Relaxed structures: V4Cr

Films of V4Cr with (10-11) faces were cut to different thicknesses. Each has the bulk's composition, and bare surfaces. Indices refer to the conventional cell of the ordered crystal (R-3m). On the cubic axes of the simpler crystal in which V and Cr aren't told apart, (10-11) is of the type {411}. The in-plane lattice was held at the bulk's, and all atoms relaxed.

V4Cr (R-3m), relaxed in r2SCAN+rVV10:
{"group": "R-3m", "cell": {"a": 4.143, "c": 12.826}, "sites": [["Cr", "3a", 0, 0, 0], ["V", "6c", 0, 0, 0.1944], ["V", "6c", 0, 0, 0.3966]]}

The (10-11) surface of V4Cr (R-3m), 3.4 Å film, relaxed in r2SCAN:
5
Lattice="4.1516 0 0 -2.0758 4.4526 0 0 0 15.733" pbc="T T F"
V 0 1.618 6.748
V 2.076 3.544 7.231
Cr 2.076 0.975 7.867
V 0 2.859 8.502
V 0 0.333 8.985

The (10-11) surface of V4Cr (R-3m), 3.4 Å film, relaxed in PBEsol:
5
Lattice="4.1271 0 0 -2.0636 4.4088 0 0 0 15.733" pbc="T T F"
V 0 1.605 6.749
V 2.064 3.509 7.223
Cr 2.064 0.966 7.867
V 0 2.831 8.51
V 0 0.326 8.984

The (10-11) surface of V4Cr (R-3m), 3.4 Å film, relaxed in r2SCAN+rVV10:
5
Lattice="4.1428 0 0 -2.0714 4.4394 0 0 0 15.733" pbc="T T F"
V 0 1.617 6.745
V 2.071 3.536 7.225
Cr 2.071 0.972 7.867
V 0 2.848 8.508
V 0 0.328 8.988

The (10-11) surface of V4Cr (R-3m), 6.9 Å film, relaxed in r2SCAN:
10
Lattice="4.1516 0 0 -2.0758 4.4526 0 0 0 19.174" pbc="T T F"
V 0 1.597 6.706
V 2.076 3.468 7.267
Cr 2.076 1.09 7.894
V 0 2.998 8.502
V 0 0.512 9.22
V 2.076 2.414 9.954
V 0 4.38 10.672
Cr 0 1.835 11.28
V 2.076 3.911 11.907
V 2.076 1.329 12.468

The (10-11) surface of V4Cr (R-3m), 6.9 Å film, relaxed in PBEsol:
10
Lattice="4.1271 0 0 -2.0636 4.4088 0 0 0 19.174" pbc="T T F"
V 0 1.568 6.714
V 2.064 3.447 7.271
Cr 2.064 1.062 7.896
V 0 2.959 8.512
V 0 0.504 9.227
V 2.064 2.393 9.947
V 0 4.346 10.662
Cr 0 1.834 11.278
V 2.064 3.858 11.903
V 2.064 1.329 12.46

The (10-11) surface of V4Cr (R-3m), 6.9 Å film, relaxed in r2SCAN+rVV10:
10
Lattice="4.1428 0 0 -2.0714 4.4394 0 0 0 19.174" pbc="T T F"
V 0 1.587 6.703
V 2.071 3.454 7.265
Cr 2.071 1.079 7.892
V 0 2.987 8.506
V 0 0.51 9.221
V 2.071 2.407 9.953
V 0 4.369 10.668
Cr 0 1.838 11.282
V 2.071 3.903 11.909
V 2.071 1.33 12.471

The (10-11) surface of V4Cr (R-3m), 10.3 Å film, relaxed in r2SCAN:
15
Lattice="4.1516 0 0 -2.0758 4.4526 0 0 0 22.615" pbc="T T F"
V 0 1.624 6.703
V 2.076 3.48 7.252
Cr 2.076 1.08 7.873
V 0 3.007 8.514
V 0 0.538 9.204
V 2.076 2.43 9.924
V 0 4.359 10.655
Cr 0 1.95 11.307
V 2.076 3.994 11.96
V 2.076 1.471 12.691
V 0 3.363 13.411
V 0 0.894 14.101
Cr 2.076 2.821 14.742
V 2.076 0.421 15.363
V 0 2.277 15.912

The (10-11) surface of V4Cr (R-3m), 10.3 Å film, relaxed in PBEsol:
15
Lattice="4.1271 0 0 -2.0636 4.4088 0 0 0 22.615" pbc="T T F"
V 0 1.614 6.728
V 2.064 3.479 7.27
Cr 2.064 1.076 7.895
V 0 2.987 8.54
V 0 0.54 9.224
V 2.064 2.418 9.929
V 0 4.338 10.657
Cr 0 1.931 11.307
V 2.064 3.933 11.958
V 2.064 1.445 12.686
V 0 3.323 13.391
V 0 0.875 14.075
Cr 2.064 2.786 14.72
V 2.064 0.384 15.345
V 0 2.248 15.887

The (10-11) surface of V4Cr (R-3m), 10.3 Å film, relaxed in r2SCAN+rVV10:
15
Lattice="4.1428 0 0 -2.0714 4.4394 0 0 0 22.615" pbc="T T F"
V 0 1.608 6.703
V 2.071 3.463 7.253
Cr 2.071 1.067 7.875
V 0 2.995 8.519
V 0 0.534 9.21
V 2.071 2.422 9.926
V 0 4.348 10.654
Cr 0 1.945 11.307
V 2.071 3.981 11.961
V 2.071 1.467 12.689
V 0 3.355 13.405
V 0 0.894 14.096
Cr 2.071 2.822 14.74
V 2.071 0.427 15.362
V 0 2.281 15.912

The (10-11) surface of V4Cr (R-3m), 13.8 Å film, relaxed in r2SCAN:
20
Lattice="4.1516 0 0 -2.0758 4.4526 0 0 0 26.0559" pbc="T T F"
V 0 1.655 6.699
V 2.076 3.477 7.24
Cr 2.076 1.07 7.862
V 0 3 8.506
V 0 0.528 9.178
V 2.076 2.422 9.921
V 0 4.343 10.634
Cr 0 1.93 11.308
V 2.076 3.988 11.963
V 2.076 1.492 12.695
V 0 3.384 13.361
V 0 0.888 14.093
Cr 2.076 2.946 14.748
V 2.076 0.533 15.422
V 0 2.454 16.135
V 2.076 4.348 16.877
V 2.076 1.876 17.55
Cr 0 3.806 18.194
V 0 1.399 18.816
V 2.076 3.221 19.357

The (10-11) surface of V4Cr (R-3m), 13.8 Å film, relaxed in PBEsol:
20
Lattice="4.1271 0 0 -2.0636 4.4088 0 0 0 26.0559" pbc="T T F"
V 0 1.648 6.735
V 2.064 3.479 7.273
Cr 2.064 1.068 7.898
V 0 2.982 8.545
V 0 0.535 9.213
V 2.064 2.418 9.943
V 0 4.326 10.646
Cr 0 1.92 11.321
V 2.064 3.939 11.977
V 2.064 1.474 12.699
V 0 3.354 13.357
V 0 0.889 14.079
Cr 2.064 2.908 14.735
V 2.064 0.502 15.41
V 0 2.41 16.113
V 2.064 4.293 16.843
V 2.064 1.846 17.511
Cr 0 3.76 18.158
V 0 1.349 18.783
V 2.064 3.18 19.321

The (10-11) surface of V4Cr (R-3m), 13.8 Å film, relaxed in r2SCAN+rVV10:
20
Lattice="4.1428 0 0 -2.0714 4.4394 0 0 0 26.0559" pbc="T T F"
V 0 1.634 6.702
V 2.071 3.457 7.244
Cr 2.071 1.056 7.868
V 0 2.986 8.515
V 0 0.523 9.188
V 2.071 2.413 9.928
V 0 4.331 10.637
Cr 0 1.925 11.31
V 2.071 3.975 11.965
V 2.071 1.487 12.694
V 0 3.375 13.361
V 0 0.887 14.091
Cr 2.071 2.937 14.745
V 2.071 0.531 15.419
V 0 2.448 16.128
V 2.071 4.338 16.868
V 2.071 1.876 17.541
Cr 0 3.806 18.188
V 0 1.404 18.812
V 2.071 3.228 19.354
